Relaxed structures: I4/mmm Rb2HgO2(001) on Fm-3m NaBr(100)

1 cell of Rb2HgO2(001) on 1 of NaBr(100), with [100] along [011]; the film is strained by +1.9% and +1.9% in the plane and −0.7% along its normal. The learned potential PET-MAD placed the film on the substrate, for up to three pairs of terminations. DFT then relaxed up to 6 Å on each side of the interface, with the rest of the substrate held and the rest of the film rigid, and the same atoms of each slab alone.

The interface (7 Br, 3 Hg, 7 Na, 6 O and 6 Rb atoms), relaxed in r2SCAN+rVV10:
29
Lattice="4.165 0 0 0 4.165 0 0 0 53.76" pbc="T T F"
Br 2.084 2.077 6.905
Na 0.003 4.162 7.035
Na 2.091 2.085 9.896
Br 0 4.162 9.934
Na 0 0 12.866
Br 2.083 2.083 12.866
Br 0 0 15.811
Na 2.083 2.083 15.811
Na 0 0 18.756
Br 2.083 2.083 18.756
Na 2.082 2.081 21.721
Br 0 4.164 21.752
Br 2.082 2.081 24.661
Na 4.164 4.163 24.832
Rb 2.078 2.078 27.954
O 4.161 4.161 28.164
Hg 4.159 4.157 30.134
O 4.156 4.153 32.101
Rb 2.075 2.071 32.483
Rb 4.157 4.154 34.846
O 2.075 2.072 35.22
Hg 2.075 2.071 37.204
O 2.075 2.072 39.188
Rb 4.157 4.154 39.562
Rb 2.074 2.071 41.925
O 4.157 4.154 42.299
Hg 4.16 4.16 44.266
O 0 0 46.237
Rb 2.079 2.078 46.685

The strained slab of I4/mmm Rb2HgO2(001) alone (3 Hg, 6 O and 6 Rb atoms), relaxed in r2SCAN+rVV10:
15
Lattice="4.165 0 0 0 4.165 0 0 0 32" pbc="T T F"
Rb 2.079 2.08 6.585
O 4.164 0.003 6.97
Hg 4.157 4.158 8.937
O 4.151 4.149 10.903
Rb 2.07 2.067 11.284
Rb 4.152 4.149 13.647
O 2.07 2.067 14.021
Hg 2.07 2.067 16.005
O 2.07 2.067 17.988
Rb 4.152 4.149 18.363
Rb 2.07 2.067 20.726
O 4.152 4.149 21.099
Hg 4.156 4.155 23.067
O 4.16 4.16 25.037
Rb 2.075 2.073 25.486
